Relaxed structures from a DFT study of these cases:
- N on O's site with added H near the interface of amorphous Al2O3 on bixbyite In2O3(001)
- N on O's site near the interface of amorphous Al2O3 on bixbyite In2O3(001)

They can include metastable forms and reference structures, such as a clean host or a free molecule. Learned potentials proposed many of the starting structures, and made any amorphous part.

A periodic cell (Al44HIn48NO137), relaxed in r2SCAN:
231
Lattice="10.1571 0 0 0 10.1571 0 0 0 26.5713" pbc="T T T"
O 6.491 4.037 0.115
O 1.964 4.526 0.251
O 3.885 9.481 0.336
In 2.681 7.777 0.935
In 7.881 2.702 1.102
In 0.09 4.973 1.063
In 7.604 7.764 1.126
In 0.216 9.838 1.051
In 5.294 0.584 1.236
In 2.709 2.8 1.223
In 5.347 5.441 1.243
O 9.319 1.25 2.077
O 1.203 6.447 2.127
O 6.313 9.107 2.119
O 4.203 4.044 2.227
O 4.01 6.803 2.32
O 1.724 9.176 2.397
O 3.663 1.348 2.528
O 8.745 4.146 2.46
O 6.795 6.348 2.506
O 9.077 8.666 2.453
O 6.509 1.751 2.612
O 1.379 3.646 2.675
In 7.83 0.129 3.311
In 2.662 5.26 3.307
In 0.484 7.771 3.639
In 9.978 2.683 3.665
In 5.523 7.773 3.654
In 4.92 2.682 3.753
In 2.668 0.159 3.976
In 7.794 5.235 4.038
O 4.005 8.725 4.746
O 1.349 1.71 4.818
O 6.442 3.688 4.814
O 9.107 6.821 4.79
O 6.791 9.202 4.842
O 8.751 1.274 4.852
O 3.678 4.166 4.915
O 1.729 6.361 4.871
O 4.098 1.333 5.249
O 9.197 4.039 5.231
O 6.327 6.451 5.214
O 1.252 9.118 5.194
In 0.155 0.499 6.218
In 2.663 2.72 6.194
In 7.781 2.7 6.21
In 5.233 4.922 6.223
In 0.144 5.594 6.211
In 2.676 7.782 6.203
In 7.754 7.79 6.2
In 5.226 9.975 6.201
O 6.362 1.357 7.163
O 1.199 4.051 7.195
O 4.112 6.434 7.181
O 9.186 9.12 7.169
O 6.785 4.153 7.53
O 8.725 6.37 7.547
O 3.639 9.206 7.537
O 1.698 1.271 7.585
O 9.103 1.732 7.63
O 1.337 6.835 7.636
O 6.406 8.751 7.614
N 3.895 3.548 7.832
In 7.756 0.161 8.395
In 2.653 5.275 8.438
H 3.375 2.958 8.487
In 4.861 7.797 8.749
In 0.475 2.706 8.759
In 5.636 2.7 8.783
In 9.945 7.789 8.761
In 2.665 0.154 9.11
In 7.768 5.258 9.089
O 6.411 6.828 9.834
O 6.798 1.277 9.944
O 9.098 3.665 9.865
O 1.321 8.756 9.894
O 8.716 9.213 9.934
O 4.003 1.709 9.963
O 1.691 4.127 9.995
O 3.623 6.402 9.964
O 6.388 4.072 10.313
O 9.191 6.439 10.329
O 4.087 9.145 10.317
O 1.234 1.365 10.356
In 5.183 0.527 11.339
In 7.786 2.713 11.293
In 0.131 4.879 11.305
In 5.239 5.606 11.274
In 2.678 7.824 11.308
In 7.72 7.793 11.282
In 0.112 9.997 11.31
In 2.663 2.671 11.366
O 4.133 4.033 12.165
O 6.278 9.133 12.238
O 1.227 6.43 12.341
O 9.173 1.371 12.386
O 6.415 1.813 12.639
O 8.752 4.121 12.646
O 6.795 6.366 12.605
O 9.088 8.767 12.645
O 4.025 6.874 12.687
O 1.676 9.192 12.668
O 1.351 3.648 12.766
O 3.616 1.302 12.863
In 7.667 0.131 13.439
In 2.728 5.271 13.379
In 0.396 7.739 13.804
In 4.918 2.74 13.863
In 9.985 2.73 13.931
In 5.51 7.746 13.935
In 7.866 5.316 14.153
In 2.56 0.06 14.294
O 3.816 4.253 14.812
O 8.914 6.988 14.878
O 6.974 8.963 14.893
O 4.155 9.034 15.011
O 1.061 1.413 15.089
O 6.714 3.572 15.087
O 8.678 1.128 15.207
O 5.798 1.238 15.207
O 2.128 6.292 15.242
O 9.335 4.17 15.344
O 6.102 6.149 15.258
O 1.102 8.904 15.451
Al 7.248 2.002 15.789
Al 7.999 8.078 15.957
Al 4.778 0.132 16.095
Al 10.134 0.179 16.1
O 3.343 1.161 16.274
Al 6.029 4.742 16.26
Al 3.054 4.935 16.281
O 1.6 3.874 16.419
Al 1.916 2.092 16.73
Al 0.056 4.781 16.725
Al 1.677 7.317 16.661
O 9.135 9.067 16.933
O 4.631 4.093 17.119
O 0.119 6.513 17.203
O 7.466 4.875 17.393
O 7.065 7.602 17.363
O 0.628 1.083 17.537
O 7.304 2.061 17.556
O 2.862 6.132 17.632
O 5.581 9.893 17.587
O 1.469 8.512 18.024
O 9.767 3.941 18.322
Al 8.004 3.471 18.413
Al 7.593 6.318 18.404
Al 9.872 8.132 18.363
O 2.453 2.778 18.471
Al 4.173 3.2 18.558
Al 5.859 8.296 18.579
Al 6.518 0.811 18.715
O 4.147 8.002 18.984
Al 0.761 0.705 19.274
O 5.018 1.814 19.377
Al 1.098 3.588 19.357
Al 3.379 6.231 19.388
O 6.208 6.591 19.399
Al 2.602 8.719 19.354
O 8.904 6.95 19.451
O 6.823 9.404 19.603
O 9.748 9.532 19.615
O 6.935 3.909 19.72
O 4.289 4.568 19.654
O 2.463 0.272 19.765
O 7.725 1.446 20.035
O 0.307 2.191 20.171
O 1.885 4.867 20.273
O 2.11 7.319 20.293
Al 5.947 5.312 20.595
Al 8.242 9.833 20.66
Al 3.94 1.017 20.768
Al 6.496 2.566 20.911
O 4.296 6.268 21.213
Al 8.572 6.783 21.254
Al 3.691 4.248 21.418
O 3.109 2.481 21.51
Al 9.271 2.269 21.561
Al 1.666 6.169 21.636
O 5.546 1.223 21.729
O 7.314 5.677 21.734
O 5.452 3.945 21.785
O 7.905 8.371 21.797
O 3.747 9.5 21.768
O 9.175 0.539 22.016
O 10.057 6.119 22
O 7.766 2.95 22.101
Al 3.997 7.725 22.191
O 0.157 3.392 22.504
O 2.511 4.681 22.709
Al 1.838 2.86 22.813
O 1.5 0.976 22.936
O 2.405 7.358 22.856
Al 6.942 4.239 23.079
Al 2.943 0.002 23.196
Al 6.952 8.296 23.338
Al 0.014 0.081 23.394
Al 9.96 4.957 23.399
Al 5.742 1.191 23.473
O 5.227 7.746 23.486
O 0.117 8.576 23.945
O 6.911 10.025 23.974
O 4.119 0.926 24.117
O 6.174 2.735 24.159
O 8.436 4.671 24.166
O 6.128 5.396 24.162
O 7.957 7.376 24.431
Al 1.763 7.713 24.533
O 1.675 3.148 24.595
O 0.858 5.879 24.557
O 2.501 9.361 24.652
O 9.504 1.061 24.776
Al 4.839 6.37 24.882
Al 2.338 4.873 25.131
O 4.12 4.597 25.308
Al 7.494 5.796 25.258
Al 7.936 0.36 25.367
O 3.144 6.822 25.437
Al 9.457 7.774 25.384
Al 0.481 2.257 25.566
Al 5.28 3.281 25.568
Al 3.239 0.483 25.742
O 6.029 6.745 26.28
O 0.885 8.079 26.315
O 8.619 9.153 26.296
O 4.232 2.02 26.424
O 1.604 1.178 26.522
O 6.954 1.181 26.509
O 9.601 3.234 26.546
O 8.799 6.345 26.535

A periodic cell (Al44HIn48NO137), relaxed in r2SCAN:
231
Lattice="10.1571 0 0 0 10.1571 0 0 0 26.5713" pbc="T T T"
O 6.521 4.071 0.076
O 1.953 4.535 0.249
O 3.879 9.489 0.326
In 2.678 7.795 0.925
In 0.075 4.984 1.044
In 7.88 2.712 1.086
In 7.594 7.77 1.128
In 0.213 9.842 1.053
In 5.285 0.59 1.224
In 2.707 2.805 1.205
In 5.351 5.46 1.228
O 9.318 1.255 2.075
O 1.188 6.46 2.11
O 6.295 9.11 2.12
O 4.216 4.042 2.152
O 4.006 6.824 2.308
O 8.741 4.159 2.449
O 1.719 9.187 2.412
O 3.658 1.36 2.518
O 6.786 6.358 2.513
O 9.071 8.674 2.454
O 6.51 1.762 2.583
O 1.391 3.635 2.679
In 7.801 0.128 3.288
In 2.655 5.296 3.252
In 9.972 2.703 3.649
In 0.478 7.771 3.639
In 4.944 2.717 3.716
In 5.514 7.769 3.678
In 2.687 0.177 3.984
In 7.784 5.237 4.047
O 8.715 1.293 4.814
O 6.462 3.682 4.815
O 3.703 4.243 4.774
O 9.095 6.834 4.795
O 4.003 8.749 4.765
O 6.787 9.203 4.845
O 1.327 1.716 4.891
O 1.724 6.388 4.861
O 4.106 1.372 5.22
O 9.218 4.049 5.217
O 6.315 6.431 5.233
O 1.259 9.137 5.205
In 0.05 0.454 6.096
In 2.696 2.891 6.055
In 7.814 2.722 6.224
In 0.146 5.62 6.217
In 2.683 7.785 6.227
In 7.723 7.776 6.215
In 5.22 10.012 6.214
In 5.235 4.887 6.284
O 6.423 1.356 7.155
O 1.192 4.061 7.176
O 4.133 6.516 7.179
O 9.181 9.112 7.164
O 9.264 1.679 7.597
N 4.015 3.646 7.632
O 6.91 4.12 7.558
O 8.729 6.387 7.559
O 6.398 8.772 7.624
O 3.616 9.252 7.568
O 1.356 6.818 7.655
O 2.11 1.562 7.805
H 2.86 2.145 8.114
In 7.769 0.167 8.406
In 2.737 5.206 8.425
In 5.552 2.723 8.756
In 0.491 2.762 8.79
In 4.868 7.792 8.755
In 9.956 7.768 8.766
In 7.776 5.253 9.107
In 2.699 0.073 9.238
O 6.422 6.829 9.842
O 6.789 1.294 9.926
O 9.099 3.657 9.886
O 1.323 8.722 9.926
O 8.729 9.207 9.934
O 4.011 1.689 9.998
O 1.7 4.13 10.01
O 3.634 6.377 9.978
O 6.37 4.067 10.314
O 9.198 6.431 10.345
O 1.225 1.339 10.362
O 4.119 9.098 10.376
In 7.767 2.711 11.291
In 0.132 4.872 11.326
In 5.244 5.596 11.284
In 2.68 7.774 11.337
In 7.724 7.787 11.289
In 0.106 9.987 11.332
In 5.208 0.528 11.353
In 2.669 2.666 11.369
O 4.133 4.022 12.184
O 6.293 9.13 12.25
O 9.165 1.365 12.393
O 1.227 6.412 12.367
O 6.798 6.363 12.615
O 6.42 1.81 12.653
O 8.745 4.112 12.654
O 4.029 6.851 12.713
O 9.091 8.755 12.658
O 1.681 9.174 12.678
O 1.349 3.632 12.773
O 3.615 1.293 12.875
In 2.728 5.25 13.398
In 7.672 0.126 13.454
In 0.398 7.729 13.821
In 4.915 2.73 13.874
In 9.979 2.72 13.937
In 5.513 7.739 13.945
In 7.865 5.308 14.161
In 2.56 0.053 14.3
O 3.814 4.239 14.832
O 8.913 6.979 14.89
O 6.975 8.957 14.904
O 4.155 9.027 15.02
O 1.06 1.406 15.096
O 6.712 3.566 15.096
O 8.678 1.123 15.218
O 5.798 1.231 15.216
O 9.336 4.164 15.35
O 6.102 6.142 15.266
O 2.127 6.285 15.254
O 1.104 8.898 15.462
Al 7.247 1.997 15.797
Al 8 8.072 15.966
Al 4.776 0.126 16.103
Al 10.135 0.173 16.11
O 3.342 1.156 16.283
Al 6.029 4.736 16.268
Al 3.054 4.93 16.296
O 1.599 3.869 16.43
Al 1.915 2.088 16.737
Al 0.054 4.777 16.732
Al 1.678 7.312 16.672
O 9.135 9.062 16.941
O 4.633 4.091 17.132
O 0.119 6.508 17.213
O 7.468 4.87 17.398
O 7.064 7.597 17.37
O 0.627 1.08 17.545
O 7.303 2.056 17.562
O 2.863 6.129 17.643
O 5.58 9.887 17.594
O 1.467 8.509 18.032
O 9.766 3.937 18.329
Al 8.003 3.466 18.42
Al 7.591 6.312 18.41
Al 9.871 8.127 18.372
O 2.452 2.774 18.479
Al 4.171 3.197 18.566
Al 5.858 8.292 18.585
Al 6.517 0.806 18.721
O 4.146 8.002 18.992
Al 0.757 0.701 19.281
O 5.016 1.81 19.381
Al 1.096 3.584 19.364
Al 3.384 6.232 19.396
O 6.203 6.586 19.402
Al 2.599 8.717 19.362
O 8.901 6.946 19.457
O 6.821 9.4 19.609
O 9.746 9.527 19.623
O 6.931 3.905 19.723
O 4.286 4.565 19.66
O 2.459 0.27 19.77
O 7.723 1.442 20.038
O 0.305 2.188 20.178
O 1.881 4.86 20.285
O 2.109 7.315 20.297
Al 5.944 5.307 20.598
Al 8.238 9.83 20.665
Al 3.938 1.016 20.77
Al 6.493 2.562 20.914
O 4.294 6.265 21.218
Al 8.568 6.781 21.258
Al 3.687 4.246 21.423
O 3.107 2.479 21.514
Al 9.269 2.268 21.567
Al 1.661 6.165 21.639
O 5.543 1.219 21.73
O 7.31 5.674 21.736
O 5.449 3.941 21.787
O 7.902 8.368 21.803
O 3.742 9.496 21.766
O 9.169 0.537 22.021
O 10.052 6.116 22.004
O 7.763 2.95 22.102
Al 3.991 7.723 22.19
O 0.154 3.39 22.511
O 2.51 4.68 22.719
Al 1.836 2.859 22.816
O 1.493 0.975 22.934
O 2.399 7.358 22.857
Al 6.937 4.239 23.078
Al 2.935 10.156 23.19
Al 6.948 8.29 23.343
Al 0.01 0.078 23.395
Al 9.95 4.956 23.403
Al 5.737 1.188 23.474
O 5.22 7.747 23.486
O 0.107 8.572 23.945
O 6.906 10.021 23.975
O 4.113 0.922 24.109
O 6.168 2.734 24.153
O 8.428 4.666 24.169
O 6.117 5.395 24.159
O 7.949 7.364 24.434
Al 1.753 7.715 24.531
O 1.677 3.145 24.598
O 0.849 5.88 24.56
O 2.489 9.364 24.648
O 9.501 1.057 24.776
Al 4.832 6.378 24.875
Al 2.334 4.876 25.128
O 4.115 4.605 25.313
Al 7.48 5.777 25.27
Al 7.932 0.358 25.365
O 3.136 6.829 25.434
Al 9.446 7.771 25.385
Al 0.478 2.254 25.562
Al 5.283 3.295 25.561
Al 3.235 0.49 25.731
O 6.021 6.762 26.273
O 0.876 8.086 26.317
O 8.61 9.152 26.297
O 4.235 2.024 26.409
O 1.602 1.179 26.518
O 6.952 1.188 26.501
O 9.601 3.235 26.538
O 8.79 6.346 26.54

A periodic cell (Al44HIn48NO137, charge +1, net moment 1 μB), relaxed in r2SCAN:
231
Lattice="10.1571 0 0 0 10.1571 0 0 0 26.5713" pbc="T T T"
O 6.504 4.038 0.117
O 1.981 4.537 0.258
O 3.893 9.486 0.34
In 2.693 7.781 0.925
In 0.098 4.986 1.038
In 0.228 9.838 1.04
In 7.895 2.707 1.093
In 7.607 7.769 1.111
In 5.305 0.591 1.229
In 2.721 2.801 1.213
In 5.352 5.441 1.233
O 9.334 1.251 2.076
O 1.208 6.448 2.128
O 6.323 9.114 2.115
O 4.215 4.048 2.229
O 4.017 6.807 2.32
O 1.732 9.179 2.403
O 3.677 1.349 2.538
O 8.769 4.149 2.454
O 6.802 6.354 2.499
O 9.083 8.667 2.451
O 6.523 1.754 2.614
O 1.405 3.638 2.677
In 7.843 0.132 3.293
In 2.667 5.263 3.287
In 10 2.682 3.645
In 0.492 7.776 3.627
In 5.527 7.786 3.63
In 4.931 2.682 3.744
In 2.673 0.164 3.974
In 7.823 5.249 4.011
O 8.769 1.274 4.844
O 1.362 1.718 4.833
O 6.463 3.703 4.793
O 9.123 6.827 4.795
O 4.015 8.725 4.755
O 6.801 9.216 4.839
O 3.686 4.169 4.913
O 1.738 6.354 4.872
O 9.222 4.045 5.226
O 6.343 6.475 5.196
O 1.261 9.118 5.204
O 4.105 1.344 5.27
In 0.155 0.503 6.205
In 2.679 2.733 6.202
In 7.808 2.704 6.168
In 5.26 4.956 6.159
In 0.158 5.595 6.208
In 2.678 7.763 6.19
In 7.767 7.805 6.182
In 5.231 9.972 6.186
O 6.39 1.363 7.14
O 1.223 4.054 7.22
O 4.118 6.403 7.198
O 9.19 9.131 7.178
O 6.815 4.186 7.494
O 8.726 6.379 7.545
O 3.629 9.18 7.542
O 1.7 1.294 7.589
O 9.097 1.736 7.64
O 1.341 6.83 7.647
O 6.4 8.758 7.61
N 3.969 3.607 7.817
In 7.749 0.158 8.395
In 2.643 5.267 8.473
In 5.732 2.737 8.703
In 4.86 7.808 8.749
In 0.462 2.712 8.768
In 9.927 7.783 8.756
In 2.567 0.086 9.068
In 7.765 5.281 9.09
H 3.491 2.569 9.216
O 3.833 1.84 9.781
O 6.393 6.838 9.843
O 6.693 1.267 9.942
O 9.079 3.665 9.872
O 1.29 8.731 9.911
O 8.691 9.22 9.943
O 1.684 4.106 10.028
O 3.611 6.45 9.968
O 6.378 4.076 10.293
O 9.177 6.442 10.334
O 4.052 9.259 10.317
O 1.214 1.346 10.371
In 7.764 2.719 11.3
In 0.102 4.887 11.327
In 5.219 5.599 11.277
In 2.67 7.845 11.332
In 7.712 7.782 11.301
In 0.08 9.989 11.331
In 5.199 0.505 11.389
In 2.556 2.655 11.471
O 4.092 4.017 12.146
O 1.216 6.437 12.342
O 6.276 9.112 12.26
O 9.138 1.37 12.387
O 6.392 1.815 12.633
O 6.775 6.348 12.607
O 8.72 4.118 12.652
O 4.017 6.877 12.684
O 9.078 8.758 12.659
O 1.663 9.201 12.674
O 3.619 1.285 12.802
O 1.296 3.67 12.815
In 2.712 5.287 13.392
In 7.661 0.119 13.468
In 0.388 7.729 13.827
In 4.91 2.746 13.875
In 9.939 2.722 13.966
In 5.502 7.727 13.957
In 7.845 5.312 14.169
In 2.544 0.05 14.312
O 3.778 4.229 14.802
O 8.896 6.984 14.879
O 6.964 8.95 14.909
O 4.151 9.034 14.995
O 1.047 1.407 15.081
O 6.692 3.566 15.092
O 8.665 1.13 15.211
O 5.795 1.224 15.184
O 2.128 6.298 15.242
O 6.075 6.128 15.263
O 9.306 4.17 15.357
O 1.094 8.905 15.453
Al 7.23 1.999 15.799
Al 7.998 8.074 15.974
Al 4.777 0.124 16.091
Al 10.133 0.172 16.113
O 3.335 1.16 16.237
Al 6.031 4.736 16.288
Al 3.045 4.92 16.288
O 1.582 3.869 16.409
Al 1.913 2.094 16.733
Al 0.038 4.772 16.739
Al 1.675 7.297 16.683
O 9.131 9.066 16.939
O 4.618 4.081 17.113
O 0.108 6.506 17.2
O 7.468 4.865 17.404
O 7.06 7.586 17.367
O 0.632 1.079 17.538
O 7.286 2.059 17.556
O 2.85 6.115 17.636
O 5.576 9.887 17.582
O 1.466 8.504 18.027
O 9.764 3.931 18.33
Al 8.002 3.454 18.432
Al 7.596 6.31 18.418
Al 9.869 8.134 18.377
O 2.45 2.78 18.461
Al 4.171 3.199 18.567
Al 5.856 8.287 18.586
Al 6.506 0.806 18.72
O 4.142 7.991 18.975
Al 0.762 0.705 19.282
O 5.008 1.806 19.372
Al 1.1 3.588 19.365
Al 3.37 6.222 19.397
O 6.21 6.591 19.408
Al 2.602 8.716 19.359
O 8.908 6.948 19.457
O 6.818 9.403 19.603
O 9.746 9.535 19.616
O 6.929 3.912 19.725
O 4.291 4.566 19.657
O 2.464 0.27 19.763
O 7.721 1.45 20.023
O 0.312 2.191 20.178
O 1.889 4.869 20.274
O 2.108 7.319 20.296
Al 5.949 5.316 20.605
Al 8.239 9.837 20.661
Al 3.944 1.015 20.771
Al 6.503 2.568 20.918
O 4.297 6.265 21.216
Al 8.578 6.785 21.263
Al 3.7 4.247 21.426
O 3.114 2.482 21.51
Al 9.286 2.273 21.577
Al 1.671 6.169 21.642
O 5.552 1.224 21.728
O 7.319 5.679 21.74
O 5.458 3.945 21.792
O 7.909 8.374 21.798
O 3.752 9.499 21.767
O 9.177 0.542 22.016
O 10.063 6.119 22.007
O 7.777 2.953 22.101
Al 4.004 7.725 22.192
O 0.17 3.393 22.517
O 2.519 4.682 22.716
Al 1.85 2.859 22.82
O 1.505 0.976 22.937
O 2.412 7.359 22.858
Al 6.952 4.24 23.081
Al 2.948 0.001 23.196
Al 6.957 8.299 23.339
Al 0.02 0.08 23.391
Al 9.967 4.959 23.406
Al 5.747 1.191 23.473
O 5.233 7.746 23.488
O 0.127 8.575 23.945
O 6.916 10.026 23.976
O 4.124 0.929 24.116
O 6.185 2.734 24.159
O 8.444 4.671 24.17
O 6.134 5.394 24.166
O 7.964 7.378 24.43
Al 1.771 7.715 24.532
O 1.694 3.147 24.604
O 0.866 5.88 24.565
O 2.509 9.362 24.655
O 9.513 1.06 24.776
Al 4.849 6.377 24.88
Al 2.35 4.875 25.132
O 4.132 4.603 25.321
Al 7.503 5.798 25.254
Al 7.944 0.362 25.363
O 3.153 6.827 25.44
Al 9.465 7.776 25.379
Al 0.492 2.254 25.562
Al 5.293 3.286 25.565
Al 3.248 0.484 25.739
O 6.039 6.752 26.281
O 0.891 8.082 26.32
O 8.628 9.155 26.294
O 4.245 2.022 26.425
O 1.615 1.178 26.525
O 6.968 1.181 26.513
O 9.617 3.235 26.544
O 8.808 6.347 26.533

A periodic cell (Al44HIn48NO137, charge +1, net moment 1 μB), relaxed in r2SCAN:
231
Lattice="10.1571 0 0 0 10.1571 0 0 0 26.5713" pbc="T T T"
O 6.51 4.055 0.098
O 1.958 4.537 0.262
O 3.876 9.493 0.333
In 2.681 7.794 0.911
In 0.069 5.003 1.007
In 0.212 9.841 1.04
In 7.885 2.713 1.078
In 7.584 7.772 1.105
In 5.287 0.598 1.212
In 2.704 2.8 1.207
In 5.339 5.452 1.214
O 9.322 1.255 2.079
O 1.184 6.448 2.112
O 6.294 9.116 2.111
O 4.208 4.05 2.186
O 4.002 6.824 2.31
O 8.763 4.161 2.445
O 9.062 8.672 2.449
O 1.715 9.184 2.413
O 3.663 1.355 2.535
O 6.781 6.36 2.498
O 6.51 1.766 2.585
O 1.424 3.61 2.723
In 2.655 5.292 3.247
In 7.799 0.129 3.268
In 9.967 2.703 3.639
In 0.474 7.769 3.618
In 5.508 7.79 3.643
In 4.943 2.705 3.711
In 2.675 0.171 3.98
In 7.802 5.251 4.011
O 8.689 1.304 4.807
O 6.46 3.701 4.8
O 3.711 4.244 4.83
O 9.1 6.835 4.791
O 4.002 8.751 4.771
O 6.782 9.22 4.843
O 1.308 1.698 4.908
O 1.727 6.376 4.86
O 9.205 4.048 5.23
O 6.323 6.465 5.197
O 1.248 9.124 5.203
O 4.095 1.39 5.252
In 2.668 2.877 6.049
In 0.006 0.43 6.064
In 7.792 2.728 6.214
In 5.26 4.94 6.193
In 0.141 5.617 6.204
In 2.678 7.772 6.208
In 7.723 7.785 6.2
In 5.216 10.009 6.21
O 6.413 1.369 7.172
O 1.222 4.066 7.176
O 4.127 6.442 7.187
O 9.165 9.105 7.165
O 6.802 4.151 7.536
O 8.714 6.369 7.548
O 9.262 1.68 7.581
O 1.339 6.826 7.643
O 6.383 8.768 7.617
O 3.603 9.208 7.565
N 4.013 3.686 7.737
O 2.204 1.623 7.814
H 2.891 2.12 8.312
In 7.763 0.156 8.412
In 2.664 5.263 8.467
In 5.598 2.7 8.806
In 0.476 2.755 8.787
In 4.87 7.782 8.765
In 9.935 7.761 8.773
In 7.756 5.259 9.105
In 2.684 0.035 9.231
O 6.414 6.823 9.845
O 6.797 1.278 9.941
O 9.078 3.657 9.861
O 1.314 8.701 9.925
O 8.723 9.197 9.931
O 3.999 1.692 9.956
O 1.681 4.12 10.003
O 3.626 6.392 9.979
O 1.223 1.322 10.323
O 6.377 4.064 10.317
O 9.187 6.423 10.338
O 4.115 9.101 10.373
In 7.776 2.707 11.309
In 0.117 4.871 11.334
In 5.24 5.591 11.3
In 7.719 7.783 11.305
In 0.101 9.981 11.337
In 5.194 0.522 11.367
In 2.66 2.654 11.373
In 2.677 7.779 11.36
O 4.122 4.014 12.168
O 6.288 9.126 12.25
O 9.166 1.362 12.386
O 1.221 6.41 12.363
O 6.41 1.808 12.646
O 6.796 6.352 12.614
O 8.741 4.11 12.652
O 4.028 6.841 12.713
O 9.09 8.752 12.657
O 1.677 9.18 12.673
O 1.337 3.623 12.756
O 3.613 1.285 12.852
In 2.717 5.242 13.401
In 7.666 0.122 13.462
In 0.396 7.723 13.832
In 4.912 2.723 13.883
In 9.978 2.715 13.949
In 5.509 7.73 13.96
In 7.86 5.302 14.172
In 2.557 0.051 14.308
O 3.794 4.218 14.822
O 8.907 6.976 14.886
O 6.975 8.947 14.904
O 4.155 9.026 15.011
O 1.06 1.404 15.093
O 6.709 3.56 15.095
O 8.678 1.122 15.21
O 5.805 1.22 15.203
O 2.131 6.285 15.248
O 9.335 4.164 15.346
O 6.09 6.127 15.264
O 1.104 8.9 15.457
Al 7.246 1.992 15.8
Al 8.003 8.07 15.971
Al 4.779 0.121 16.1
Al 10.138 0.17 16.113
O 3.345 1.156 16.264
Al 6.037 4.73 16.281
Al 3.055 4.92 16.296
O 1.595 3.866 16.424
Al 1.919 2.087 16.74
Al 0.051 4.77 16.737
Al 1.682 7.299 16.68
O 9.137 9.061 16.941
O 4.63 4.085 17.124
O 0.119 6.503 17.208
O 7.475 4.864 17.401
O 7.064 7.588 17.368
O 0.632 1.077 17.544
O 7.301 2.054 17.561
O 2.864 6.122 17.641
O 5.582 9.885 17.59
O 1.469 8.504 18.029
O 9.77 3.931 18.333
Al 8.008 3.457 18.429
Al 7.595 6.307 18.414
Al 9.873 8.127 18.374
O 2.455 2.775 18.475
Al 4.175 3.197 18.568
Al 5.862 8.289 18.585
Al 6.516 0.805 18.72
O 4.148 7.999 18.987
Al 0.76 0.701 19.283
O 5.016 1.809 19.379
Al 1.101 3.581 19.37
Al 3.397 6.235 19.394
O 6.206 6.585 19.404
Al 2.601 8.715 19.36
O 8.905 6.944 19.458
O 6.824 9.4 19.606
O 9.749 9.527 19.622
O 6.933 3.907 19.725
O 4.29 4.566 19.659
O 2.462 0.268 19.768
O 7.725 1.445 20.033
O 0.309 2.186 20.183
O 1.888 4.849 20.301
O 2.114 7.31 20.293
Al 5.946 5.307 20.6
Al 8.241 9.831 20.662
Al 3.939 1.015 20.769
Al 6.496 2.562 20.914
O 4.297 6.265 21.218
Al 8.57 6.781 21.259
Al 3.686 4.247 21.423
O 3.108 2.477 21.516
Al 9.274 2.269 21.572
Al 1.664 6.164 21.637
O 5.545 1.219 21.729
O 7.311 5.676 21.741
O 5.45 3.941 21.79
O 7.904 8.369 21.8
O 3.745 9.496 21.768
O 9.17 0.538 22.021
O 10.056 6.117 22.007
O 7.766 2.949 22.104
Al 3.994 7.723 22.188
O 0.16 3.387 22.523
O 2.52 4.678 22.736
Al 1.843 2.857 22.821
O 1.496 0.975 22.941
O 2.402 7.354 22.857
Al 6.938 4.239 23.074
Al 2.939 10.156 23.192
Al 6.946 8.295 23.334
Al 0.013 0.077 23.391
Al 9.953 4.956 23.402
Al 5.736 1.19 23.471
O 5.22 7.745 23.488
O 0.114 8.571 23.944
O 6.904 10.023 23.974
O 4.114 0.924 24.116
O 6.171 2.732 24.159
O 8.43 4.67 24.169
O 6.115 5.39 24.164
O 7.948 7.373 24.43
Al 1.757 7.713 24.525
O 1.69 3.14 24.61
O 0.849 5.877 24.571
O 2.492 9.362 24.651
O 9.504 1.054 24.778
Al 4.834 6.385 24.872
Al 2.338 4.87 25.129
O 4.121 4.612 25.343
Al 7.485 5.79 25.251
Al 7.932 0.359 25.357
O 3.138 6.833 25.439
Al 9.449 7.775 25.376
Al 0.481 2.25 25.558
Al 5.285 3.294 25.561
Al 3.233 0.488 25.73
O 6.025 6.765 26.274
O 0.873 8.087 26.324
O 8.611 9.152 26.294
O 4.233 2.026 26.419
O 1.601 1.177 26.527
O 6.959 1.182 26.507
O 9.608 3.234 26.539
O 8.789 6.348 26.532
